Relaxed structures: Cu(111) on Li2O(110) (antifluorite structure)

The metal film is strained to fit the substrate, and the learned potential PET-MAD placed it. DFT then relaxed the substrate's upper half and the film's two nearest planes, with the rest of the film rigid.

The substrate's slab alone (36 Li and 18 O atoms), relaxed in r2SCAN+rVV10:
54
Lattice="0 4.5619 0 -9.6773 0 0 0 0 27.4632" pbc="T T F"
Li -8.064 1.026 5.5
Li -4.838 1.026 5.5
Li -1.612 1.026 5.5
Li -8.065 3.53 5.501
Li -4.839 3.53 5.501
Li -1.613 3.53 5.501
O -9.676 4.559 5.582
O -6.45 4.559 5.582
O -3.225 4.559 5.582
Li -6.451 1.14 7.096
Li -3.225 1.14 7.096
Li 0 1.14 7.096
O -8.064 2.279 7.055
O -4.839 2.279 7.055
O -1.613 2.279 7.055
Li -6.453 3.417 7.095
Li -3.227 3.417 7.095
Li -0.001 3.417 7.095
O -6.452 0 8.714
O -3.226 0 8.714
O 0 0 8.714
Li -8.064 1.141 8.714
Li -4.839 1.141 8.714
Li -1.613 1.141 8.714
Li -8.064 3.421 8.714
Li -4.839 3.421 8.714
Li -1.613 3.421 8.714
Li -6.452 1.143 10.324
Li -3.226 1.143 10.324
Li 0 1.143 10.324
O -8.065 2.281 10.306
O -4.839 2.281 10.306
O -1.613 2.281 10.306
Li -6.452 3.419 10.324
Li -3.226 3.419 10.324
Li 0 3.419 10.324
Li -8.064 1.137 11.93
Li -4.839 1.137 11.93
Li -1.613 1.137 11.93
Li -8.064 3.426 11.93
Li -4.838 3.426 11.93
Li -1.613 3.426 11.93
O -6.451 0 11.982
O -3.226 0 11.982
O 0 0 11.982
O -8.064 2.281 13.448
O -4.838 2.281 13.448
O -1.613 2.281 13.448
Li -6.451 1.247 13.521
Li -3.226 1.247 13.521
Li 0 1.247 13.521
Li -6.451 3.316 13.521
Li -3.226 3.316 13.521
Li 0 3.316 13.521

The strained film alone (32 Cu atoms), relaxed in r2SCAN+rVV10:
32
Lattice="0 4.5619 0 -9.6773 0 0 0 0 27.4632" pbc="T T F"
Cu -7.657 1.06 15.869
Cu -5.237 1.06 15.869
Cu -2.818 1.06 15.869
Cu -0.399 1.06 15.869
Cu -8.866 3.341 15.869
Cu -6.447 3.341 15.869
Cu -4.028 3.341 15.869
Cu -1.608 3.341 15.869
Cu -8.868 0.217 17.903
Cu -6.448 0.217 17.903
Cu -4.029 0.217 17.903
Cu -1.61 0.217 17.903
Cu -7.658 2.498 17.903
Cu -5.239 2.498 17.903
Cu -2.819 2.498 17.903
Cu -0.4 2.498 17.903
Cu -8.869 1.657 19.947
Cu -6.45 1.657 19.947
Cu -4.03 1.657 19.947
Cu -1.611 1.657 19.947
Cu -7.659 3.938 19.947
Cu -5.24 3.938 19.947
Cu -2.821 3.938 19.947
Cu -0.401 3.938 19.947
Cu -7.659 0.897 22.003
Cu -5.24 0.897 22.003
Cu -2.821 0.897 22.003
Cu -0.401 0.897 22.003
Cu -8.869 3.177 22.003
Cu -6.45 3.177 22.003
Cu -4.03 3.177 22.003
Cu -1.611 3.177 22.003
